Relaxed structures: P63/mcm Ti5Si3(0001) on Fm-3m Al(111)

1 cell of Ti5Si3(0001) on 7 of Al(111), with [2-1-10] along [2-31]; the film is strained by +0.0% and +0.0% in the plane and +0.1% along its normal. The learned potential PET-MAD placed the film on the substrate, for up to three pairs of terminations. DFT then relaxed up to 6 Å on each side of the interface, with the rest of the substrate held and the rest of the film rigid, and the same atoms of each slab alone.

The interface (42 Al, 15 Si and 25 Ti atoms), relaxed in r2SCAN+rVV10:
82
Lattice="-1.4063 7.3076 0 -5.6254 -4.8717 0 0 0 38.4" pbc="T T F"
Al -5.627 -1.633 6.508
Al -2.814 -1.633 6.508
Al -4.221 0.803 6.508
Al -1.408 0.803 6.508
Al -5.627 3.239 6.508
Al -2.814 3.239 6.508
Al -1.408 5.675 6.508
Al -5.624 -3.252 8.827
Al -4.217 -0.816 8.827
Al -1.405 -0.816 8.827
Al -5.624 1.62 8.827
Al -2.811 1.62 8.827
Al -4.217 4.056 8.827
Al -1.405 4.056 8.827
Al -4.219 -2.436 11.123
Al -5.625 0 11.123
Al -2.813 0 11.123
Al 0 0 11.123
Al -4.219 2.436 11.123
Al -1.406 2.436 11.123
Al -2.813 4.872 11.123
Al -5.625 -1.624 13.42
Al -2.813 -1.624 13.42
Al -4.219 0.812 13.42
Al -1.406 0.812 13.42
Al -5.625 3.248 13.42
Al -2.813 3.248 13.42
Al -1.406 5.684 13.42
Al -5.613 -3.176 15.697
Al -4.189 -0.796 15.716
Al -1.415 -0.849 15.713
Al -2.761 1.567 15.703
Al -1.486 4.038 15.702
Al -4.253 4.078 15.705
Al -5.631 1.621 16.26
Al -5.685 -0.704 17.912
Al -0.594 0.406 17.903
Al -3.585 2.752 17.904
Al -4.08 -2.787 18.302
Al -3.201 0.067 18.299
Al -2.583 5.184 18.299
Ti -5.631 1.632 19.234
Al -1.411 2.44 19.328
Ti -4.582 -1.01 20.567
Ti -1.405 -0.386 20.557
Ti -3.865 3.855 20.564
Si -5.024 -3.57 20.671
Si -3.403 1.274 20.672
Si -1.428 4.755 20.662
Ti -5.628 1.628 21.846
Ti -1.409 2.445 21.853
Ti -4.209 -2.826 23.132
Si -5.587 -0.658 23.116
Ti -3.166 0.194 23.133
Si -0.6 0.304 23.11
Si -3.667 2.81 23.111
Ti -2.478 5.088 23.131
Ti -5.629 1.63 24.398
Ti -1.41 2.442 24.399
Si -5.022 -3.529 25.677
Ti -4.576 -1.011 25.677
Ti -1.412 -0.398 25.677
Si -3.368 1.249 25.677
Ti -3.869 3.864 25.677
Si -1.465 4.735 25.677
Ti -1.411 2.444 26.949
Ti -5.63 1.63 26.953
Ti -4.218 -2.838 28.228
Si -5.588 -0.678 28.203
Ti -3.172 0.206 28.227
Si -0.618 0.314 28.2
Si -3.651 2.82 28.201
Ti -2.465 5.086 28.226
Ti -5.629 1.632 29.491
Ti -1.412 2.444 29.644
Ti -4.535 -1.002 30.589
Ti -1.425 -0.432 30.588
Ti -3.894 3.903 30.587
Si -5.024 -3.552 30.819
Si -3.392 1.267 30.82
Si -1.439 4.749 30.817
Ti -5.632 1.636 31.974

The strained slab of P63/mcm Ti5Si3(0001) alone (15 Si and 25 Ti atoms), relaxed in r2SCAN+rVV10:
40
Lattice="-1.4063 7.3076 0 -5.6254 -4.8717 0 0 0 25.6" pbc="T T F"
Ti -5.628 1.625 6.483
Si -5.002 -3.524 7.607
Si -3.369 1.222 7.609
Si -1.479 4.743 7.611
Ti -4.592 -0.993 7.883
Ti -1.381 -0.397 7.886
Ti -3.877 3.834 7.884
Ti -1.409 2.436 8.804
Ti -5.627 1.627 8.957
Ti -4.218 -2.845 10.226
Ti -3.173 0.205 10.228
Ti -2.46 5.082 10.229
Si -5.593 -0.68 10.272
Si -0.611 0.314 10.275
Si -3.647 2.809 10.275
Ti -5.627 1.625 11.509
Ti -1.409 2.439 11.522
Si -5.021 -3.533 12.801
Ti -4.574 -1.015 12.802
Ti -1.41 -0.402 12.802
Si -3.367 1.244 12.802
Ti -3.868 3.86 12.801
Si -1.464 4.731 12.801
Ti -5.628 1.626 14.077
Ti -1.409 2.44 14.073
Si -5.587 -0.683 15.327
Si -0.616 0.31 15.324
Si -3.65 2.816 15.325
Ti -4.216 -2.842 15.352
Ti -3.171 0.202 15.351
Ti -2.464 5.082 15.35
Ti -5.628 1.628 16.616
Ti -1.411 2.439 16.768
Ti -4.534 -1.007 17.713
Ti -1.424 -0.436 17.713
Ti -3.893 3.898 17.711
Si -5.022 -3.556 17.944
Si -3.391 1.262 17.944
Si -1.438 4.745 17.941
Ti -5.631 1.631 19.098

The interface (42 Al, 15 Si and 25 Ti atoms), relaxed in r2SCAN+rVV10:
82
Lattice="-1.4063 7.3076 0 -5.6254 -4.8717 0 0 0 38.4" pbc="T T F"
Al -5.627 -1.633 6.818
Al -2.814 -1.633 6.818
Al -4.221 0.803 6.818
Al -1.408 0.803 6.818
Al -5.627 3.239 6.818
Al -2.814 3.239 6.818
Al -1.408 5.675 6.818
Al -5.624 -3.252 9.137
Al -4.217 -0.816 9.137
Al -1.405 -0.816 9.137
Al -5.624 1.62 9.137
Al -2.811 1.62 9.137
Al -4.217 4.056 9.137
Al -1.405 4.056 9.137
Al -4.219 -2.436 11.433
Al -5.625 0 11.433
Al -2.813 0 11.433
Al 0 0 11.433
Al -4.219 2.436 11.433
Al -1.406 2.436 11.433
Al -2.813 4.872 11.433
Al -5.625 -1.624 13.73
Al -2.813 -1.624 13.73
Al -4.219 0.812 13.73
Al -1.406 0.812 13.73
Al -5.625 3.248 13.73
Al -2.813 3.248 13.73
Al -1.406 5.684 13.73
Al -4.078 -0.954 15.931
Al -5.578 1.821 15.937
Al -1.593 4.003 15.94
Al -5.637 -3.213 16.22
Al -1.378 -0.824 16.213
Al -2.841 1.608 16.232
Al -4.217 4.058 17.069
Al -5.613 0.003 17.713
Al -3.175 -0.371 18.508
Al -6.507 2.304 18.501
Al -1.519 2.948 18.522
Al -4.499 -2.595 19.322
Al -3.916 2.257 19.322
Al -2.78 5.218 19.322
Ti -5.6 0.01 20.213
Ti -1.392 0.806 20.182
Ti -3.148 -1.416 21.535
Ti -5.608 2.845 21.538
Ti -2.446 3.456 21.532
Si -5.585 -2.282 21.608
Si -3.642 1.166 21.622
Si -1.972 5.998 21.619
Ti -5.612 0.001 22.785
Ti -1.39 0.818 22.785
Ti -4.547 -2.638 24.074
Si -3.353 -0.361 24.053
Si -6.425 2.141 24.055
Ti -3.858 2.252 24.078
Si -1.435 3.104 24.056
Ti -2.811 5.274 24.076
Ti -5.612 0.003 25.343
Ti -1.394 0.817 25.34
Si -5.558 -2.288 26.617
Ti -3.149 -1.416 26.617
Si -3.655 1.198 26.617
Ti -5.614 2.847 26.617
Ti -2.449 3.453 26.617
Si -2 5.974 26.617
Ti -5.612 0.004 27.897
Ti -1.395 0.815 27.896
Ti -4.545 -2.64 29.13
Ti -3.857 2.253 29.131
Ti -2.812 5.271 29.13
Si -3.356 -0.361 29.169
Si -6.426 2.141 29.167
Si -1.431 3.103 29.166
Ti -5.615 0.003 30.586
Ti -1.395 0.817 30.586
Ti -2.495 3.469 31.549
Ti -3.145 -1.464 31.551
Si -3.66 1.219 31.649
Ti -5.581 2.875 31.552
Si -5.538 -2.296 31.651
Si -2.02 5.959 31.65

The strained slab of P63/mcm Ti5Si3(0001) alone (15 Si and 25 Ti atoms), relaxed in r2SCAN+rVV10:
40
Lattice="-1.4063 7.3076 0 -5.6254 -4.8717 0 0 0 25.6" pbc="T T F"
Ti -5.61 0.002 7.088
Ti -1.392 0.815 7.088
Si -5.551 -2.292 8.236
Si -3.653 1.201 8.235
Si -2.002 5.969 8.234
Ti -3.158 -1.375 8.523
Ti -5.644 2.815 8.524
Ti -2.406 3.439 8.524
Ti -5.609 0.002 9.586
Ti -1.39 0.813 9.586
Ti -4.558 -2.636 10.888
Si -3.348 -0.378 10.943
Si -6.41 2.149 10.944
Ti -3.85 2.23 10.888
Si -1.443 3.105 10.942
Ti -2.792 5.282 10.887
Ti -5.608 0.001 12.175
Ti -1.39 0.813 12.175
Si -5.554 -2.291 13.461
Ti -3.145 -1.419 13.461
Si -3.651 1.196 13.461
Ti -5.61 2.845 13.461
Ti -2.445 3.45 13.461
Si -1.995 5.971 13.461
Ti -5.607 0.002 14.741
Ti -1.391 0.813 14.74
Ti -4.541 -2.643 15.974
Si -3.352 -0.363 16.013
Si -6.422 2.139 16.011
Ti -3.853 2.25 15.975
Si -1.427 3.101 16.01
Ti -2.808 5.269 15.974
Ti -5.611 0.001 17.43
Ti -1.391 0.814 17.43
Ti -3.141 -1.467 18.395
Ti -5.577 2.873 18.396
Ti -2.491 3.466 18.393
Si -5.533 -2.298 18.495
Si -3.656 1.217 18.493
Si -2.016 5.956 18.494

The interface (42 Al, 15 Si and 25 Ti atoms), relaxed in r2SCAN+rVV10:
82
Lattice="-1.4063 7.3076 0 -5.6254 -4.8717 0 0 0 38.4" pbc="T T F"
Al -5.627 -1.633 6.688
Al -2.814 -1.633 6.688
Al -4.221 0.803 6.688
Al -1.408 0.803 6.688
Al -5.627 3.239 6.688
Al -2.814 3.239 6.688
Al -1.408 5.675 6.688
Al -5.624 -3.252 9.006
Al -4.217 -0.816 9.006
Al -1.405 -0.816 9.006
Al -5.624 1.62 9.006
Al -2.811 1.62 9.006
Al -4.217 4.056 9.006
Al -1.405 4.056 9.006
Al -4.219 -2.436 11.303
Al -5.625 0 11.303
Al -2.813 0 11.303
Al 0 0 11.303
Al -4.219 2.436 11.303
Al -1.406 2.436 11.303
Al -2.813 4.872 11.303
Al -5.625 -1.624 13.599
Al -2.813 -1.624 13.599
Al -4.219 0.812 13.599
Al -1.406 0.812 13.599
Al -5.625 3.248 13.599
Al -2.813 3.248 13.599
Al -1.406 5.684 13.599
Al -5.63 -3.256 15.897
Al -4.219 -0.811 15.879
Al -5.632 1.617 15.88
Al -2.822 1.624 15.88
Al -1.407 -0.844 15.974
Al -4.208 4.069 15.971
Al -1.439 4.067 15.971
Al -4.224 -2.436 18.166
Al -5.596 -0.042 18.175
Al -2.799 0.052 18.177
Al -4.278 2.421 18.178
Al -1.416 2.435 18.168
Al -1.41 7.302 18.173
Al -2.821 4.874 18.837
Si -1.434 -0.181 20.439
Si -4.759 3.719 20.438
Si -0.853 3.767 20.431
Ti -3.88 -0.982 20.454
Ti -5.941 1.406 20.461
Ti -2.847 2.005 20.459
Ti -5.632 -3.245 21.471
Ti -2.818 4.871 21.595
Si -3.677 -2.083 22.887
Ti -5.622 -0.394 22.899
Ti -2.485 0.205 22.904
Ti -4.57 2.623 22.905
Si -1.993 2.733 22.891
Si -1.38 6.656 22.888
Ti -5.632 -3.248 24.152
Ti -2.82 4.873 24.17
Ti -3.873 -1.014 25.448
Si -1.469 -0.143 25.448
Ti -5.985 1.419 25.448
Ti -2.822 2.032 25.448
Si -4.778 3.679 25.448
Si -0.807 3.773 25.448
Ti -5.633 -3.248 26.726
Ti -2.82 4.874 26.725
Si -3.675 -2.058 27.962
Ti -5.63 -0.404 28.002
Ti -2.47 0.203 28.003
Ti -4.576 2.637 28.002
Si -2.017 2.725 27.962
Si -1.36 6.64 27.963
Ti -5.633 -3.247 29.304
Ti -2.82 4.874 29.304
Ti -3.876 -0.995 30.382
Ti -5.97 1.419 30.382
Ti -2.831 2.024 30.382
Si -1.449 -0.148 30.625
Si -4.783 3.702 30.623
Si -0.821 3.764 30.623
Ti -5.636 -3.242 31.801
Ti -2.822 4.874 31.801

The strained slab of P63/mcm Ti5Si3(0001) alone (15 Si and 25 Ti atoms), relaxed in r2SCAN+rVV10:
40
Lattice="-1.4063 7.3076 0 -5.6254 -4.8717 0 0 0 25.6" pbc="T T F"
Si -1.518 -0.136 7.033
Si -4.767 3.615 7.029
Si -0.766 3.797 7.029
Ti -3.867 -1.064 7.21
Ti -6.019 1.423 7.208
Ti -2.789 2.046 7.21
Ti -5.631 -3.258 8.144
Ti -2.819 4.861 8.144
Si -3.667 -2.095 9.592
Ti -5.621 -0.408 9.601
Ti -2.48 0.197 9.603
Ti -4.574 2.615 9.601
Si -1.995 2.732 9.591
Si -1.386 6.638 9.589
Ti -5.631 -3.26 10.855
Ti -2.818 4.862 10.855
Ti -3.872 -1.025 12.141
Si -1.467 -0.154 12.141
Ti -5.984 1.408 12.141
Ti -2.82 2.021 12.141
Si -4.777 3.668 12.141
Si -0.805 3.762 12.141
Ti -5.631 -3.259 13.419
Ti -2.819 4.863 13.418
Si -3.674 -2.069 14.655
Ti -5.628 -0.415 14.695
Ti -2.469 0.192 14.696
Ti -4.575 2.626 14.695
Si -2.015 2.714 14.655
Si -1.359 6.629 14.656
Ti -5.631 -3.259 15.998
Ti -2.818 4.863 15.997
Ti -3.875 -1.006 17.075
Ti -5.969 1.408 17.075
Ti -2.829 2.013 17.076
Si -1.448 -0.159 17.318
Si -4.781 3.691 17.316
Si -0.819 3.752 17.316
Ti -5.635 -3.253 18.494
Ti -2.82 4.863 18.494
